Relaxed surfaces of SnZn7Cl8S8H8 (P1)

Miller indices refer to the conventional cell with roughly a = 10.9 Å, b = 10.3 Å, c = 7.9 Å, alpha = 113.6°, beta = 113.5°, gamma = 60.3°. A slab's termination, or an adsorbate's site, needn't be the most stable one. Unless it was free, the lattice is the bulk crystal's, which may come from another functional.

A (110) slab (16 Cl, 16 H, 16 S, 2 Sn and 14 Zn atoms), relaxed in r2SCAN with the first 29 atoms held:
64
Lattice="7.8334 0 0 0.3323 10.7348 0 0 0 29.4041" pbc="T T F"
Zn 6.118 3.379 11.447
Cl 0.197 2.069 11.5
Cl 4.299 1.887 11.657
S 8.019 7.057 11.664
Zn 1.995 8.49 11.734
Cl 3.866 7.134 12.073
H 0.77 6.106 12.421
H 2.655 3.316 13.228
S 6.055 4.517 13.491
Cl 1.768 9.933 13.582
Sn 7.111 0.607 13.683
Zn 4.066 5.667 13.84
S 2.203 4.3 14.031
Cl 6.004 9.095 13.982
H 5.693 3.469 14.257
H 7.591 5.767 15.147
Cl 4.058 1.578 15.882
Cl 0.331 1.731 15.925
Cl 4.219 6.757 15.867
Zn 2.261 3.048 15.984
S 0.268 6.703 15.975
Zn 6.193 8.01 15.989
H 2.784 8.649 16.767
H 6.544 3.22 17.157
S 2.278 9.638 17.533
Zn 3.951 0.085 17.704
S 6.25 9.599 17.65
Zn 0.228 5.383 17.897
S 2.154 4.063 18.057
Cl 4.368 8.46 7.124
H 3.419 0.6 7.243
Cl 7.849 2.027 7.564
Cl 7.978 7.318 7.896
S 3.906 1.618 7.98
Zn 1.912 2.67 8.35
Zn 6.128 8.481 8.34
H 6.564 3.654 8.738
H 2.698 9.053 9.045
S 2.25 4.728 9.321
S 6.058 4.627 9.543
Zn 0.232 5.79 9.704
Zn 4.013 0.324 9.92
S 2.309 9.935 9.991
S 6.242 9.735 10.248
H 2.42 4.228 10.558
H 5.574 8.826 10.991
S 6.04 4.219 17.908
H 1.534 3.036 18.669
H 5.904 8.778 18.66
Zn 2.187 8.361 19.442
Cl 0.297 7.001 19.582
S 3.881 1.389 19.656
Zn 5.655 2.843 19.699
Cl 3.997 6.901 19.663
Cl 7.69 1.695 20.095
H 4.449 0.416 20.419
Zn 7.823 10.467 21.164
S 2.066 9.578 21.437
H 6.281 8.411 21.518
Cl 5.716 4.201 21.609
Cl 2.076 4.532 21.795
S 5.943 9.647 21.927
Sn 3.946 5.978 22.133
H 1.586 8.539 22.145

A (011) slab (24 Cl, 24 H, 24 S, 3 Sn and 21 Zn atoms), relaxed in r2SCAN with the first 38 atoms held:
96
Lattice="10.6737 0 0 2.8158 12.7896 0 0 0 29.2428" pbc="T T F"
S 6.868 1.968 12.072
Cl 3.803 11.726 12.239
Cl 8.024 8.465 12.382
H 7.717 2.922 12.506
Cl 2.181 5.205 12.549
H 4.026 9.247 12.744
H 2.94 2.839 12.972
H 9.079 6.069 12.982
Cl 11.118 11.549 13.184
S 4.269 8.066 13.351
H 10.337 2.036 13.465
S 3.213 1.682 13.612
S 9.331 4.923 13.645
Zn 5.45 2.138 13.887
Zn 6.361 8.646 14.05
Zn 13.13 12.128 14.111
Zn 11.443 5.543 14.381
S 10.259 1.566 14.729
Cl 5.7 4.319 14.685
Cl 6.356 10.868 14.712
Cl 11.452 7.829 14.8
Sn 9.132 10.945 14.888
Zn 2.985 8.533 15.243
Zn 7.732 5.22 15.297
Zn 1.748 2.175 15.353
Cl 6.154 0.639 15.562
H 3.069 4.612 15.619
H 8.586 7.831 15.622
S 7.31 7.445 15.82
S 2.831 10.745 15.91
H 4.166 10.932 15.927
S 1.823 4.396 16.088
S 3.818 7.234 17.004
Cl 8.61 4.202 17.171
Cl 2.157 0.942 17.314
H 4.666 8.188 17.439
Cl 9.804 10.471 17.481
H 8.833 1.723 17.676
H 10.854 7.684 7.146
S 12.068 8.057 7.587
Cl 5.512 0.078 7.839
Cl 11.353 4.024 7.765
Cl 4.573 6.097 7.814
H 1.673 0.853 8.037
H 7.271 4.326 7.951
H 8.823 10.682 8.282
S 7.544 3.127 8.498
H 5.367 9.504 8.666
S 4.729 12.523 8.744
S 8.941 9.411 8.772
Zn 9.659 3.661 9.228
Zn 11.212 9.488 9.255
Zn 4.042 0.387 9.445
Sn 1.67 6.123 9.415
Cl 11.78 11.76 9.462
Zn 5.399 6.929 9.628
Cl 3.932 2.688 9.979
S 5.336 9.167 9.968
Cl 9.731 5.881 10.07
Zn 6.107 3.359 10.308
Zn 3.017 12.776 10.253
Zn 7.524 9.859 10.5
S 10.402 2.181 10.919
H 1.011 2.59 10.869
H 7.432 5.75 10.933
H 8.943 12.117 10.898
Cl 12.053 8.43 11.078
S 6.137 5.521 11.243
S 7.679 12.004 11.352
H 10.723 7.277 17.289
H 5.918 11.461 17.859
H 7.052 7.234 18.085
S 9.143 0.593 18.35
Cl 5.021 3.869 18.399
S 10.944 6.746 18.513
S 6.174 10.325 18.537
Zn 2.413 7.593 18.757
Zn 7.203 4.676 18.928
Zn 0.665 1.083 19.022
Zn 8.308 10.816 19.201
S 7.096 6.916 19.416
Zn 9.23 7.785 19.564
Cl 1.079 3.36 19.655
Zn 7.571 1.322 19.771
Cl 2.594 9.6 19.821
Cl 5.611 0.29 19.995
Zn 4.761 10.489 20.401
Sn 3.509 3.7 20.486
Cl 3.167 6.157 20.628
H 10.559 9.894 20.567
H 9.067 3.439 20.652
S 7.731 3.336 20.801
S 9.297 9.584 20.933
S 3.986 12.658 20.906
H 2.393 0.386 21.117
Cl 5.727 9.468 22.06

A (12-1) slab (24 Cl, 24 H, 24 S, 3 Sn and 21 Zn atoms), relaxed in r2SCAN with the first 40 atoms held:
96
Lattice="10.496 0 0 2.974 13.1556 0 0 0 29.3729" pbc="T T F"
H 5.904 7.18 11.813
H 9.076 0.229 12.028
H 10.682 7.235 12.016
Cl 3.15 3.155 12.067
S 9.889 6.181 12.298
H 5.809 10.254 12.274
S 4.782 9.406 12.481
S 10.979 12.703 12.479
S 2.696 6.587 13.638
Cl 8.892 9.442 13.595
Cl 7.478 3.247 13.672
Cl 4.197 12.775 13.775
Zn 2.604 4.314 14.043
H 3.995 6.706 13.981
Zn 8.897 7.168 14.137
Zn 7.582 0.975 14.231
Zn 3.863 10.503 14.332
S 11.117 3.374 14.73
S 6.706 6.677 14.725
Cl 5.394 0.702 14.851
S 12.22 9.994 14.938
Sn 7.423 11.344 14.869
Zn 0.623 1.16 15.45
Zn 6.47 4.459 15.356
Zn 1.915 7.742 15.52
Cl 4.255 3.887 15.638
S 8.949 0.548 16.046
H 11.199 3.849 15.991
Cl 10.247 6.946 16.015
H 6.787 7.182 15.972
Cl 5.286 10.064 16.11
H 12.351 10.457 16.199
H 8.647 1.697 16.689
H 2.93 1.752 16.892
H 4.298 7.902 16.904
Cl 8.868 10.828 16.943
H 8.553 4.771 17.15
S 2.137 0.699 17.174
S 7.526 3.924 17.357
S 3.227 7.22 17.355
H 6.98 12.769 6.831
S 7.113 11.652 7.565
Cl 11.234 7.879 7.944
Cl 4.01 4.864 8.383
Cl 2.636 1.743 8.823
Cl 4.359 8.602 8.836
S 10.464 11.763 8.779
Cl 8.74 4.948 8.986
Zn 10.435 9.468 9.198
H 11.743 11.913 9.188
Zn 6.03 12.463 9.289
Zn 4.873 6.559 9.462
S 8.255 8.81 9.818
S 6.339 2.051 9.945
Sn 1.871 3.85 9.893
S 3.81 12.072 9.884
Zn 8.332 3.048 10.124
Zn 8.377 6.664 10.575
Zn 3.53 9.911 10.594
Zn 9.6 12.914 10.581
Cl 10.172 2.329 11.096
H 8.23 9.34 11.056
H 3.841 12.608 11.118
H 5.909 2.471 11.151
S 6.156 5.996 11.224
Cl 11.912 9.303 11.17
Cl 7.415 12.382 11.266
S 5.503 1.12 18.562
Cl 11.383 4.005 18.557
Cl 6.996 7.472 18.632
Cl 12.853 10.671 18.56
H 6.833 1.207 18.774
Zn 8.436 12.004 18.925
Zn 1.178 1.579 19.078
Zn 6.798 5.145 19.177
Zn 2.649 8.486 19.165
S 9.491 1.004 19.614
S 6.316 11.248 19.631
Cl 11.035 7.545 19.724
Zn 5.839 9.046 19.755
S 4.828 4.577 20.159
Zn 12.242 11.978 20.435
Cl 9.96 11.361 20.517
Zn 5.008 2.199 20.585
H 9.416 1.599 20.82
Cl 8.585 5.019 20.767
Sn 11.148 5.219 20.763
Cl 2.578 1.728 20.854
S 4.094 8.321 20.966
H 6.485 11.426 20.954
H 5.212 4.913 21.403
H 3.696 9.57 21.493
H 3.839 12.159 22.101
H 6.297 0.499 22.212
S 2.794 11.338 22.306
S 6.187 1.823 22.414
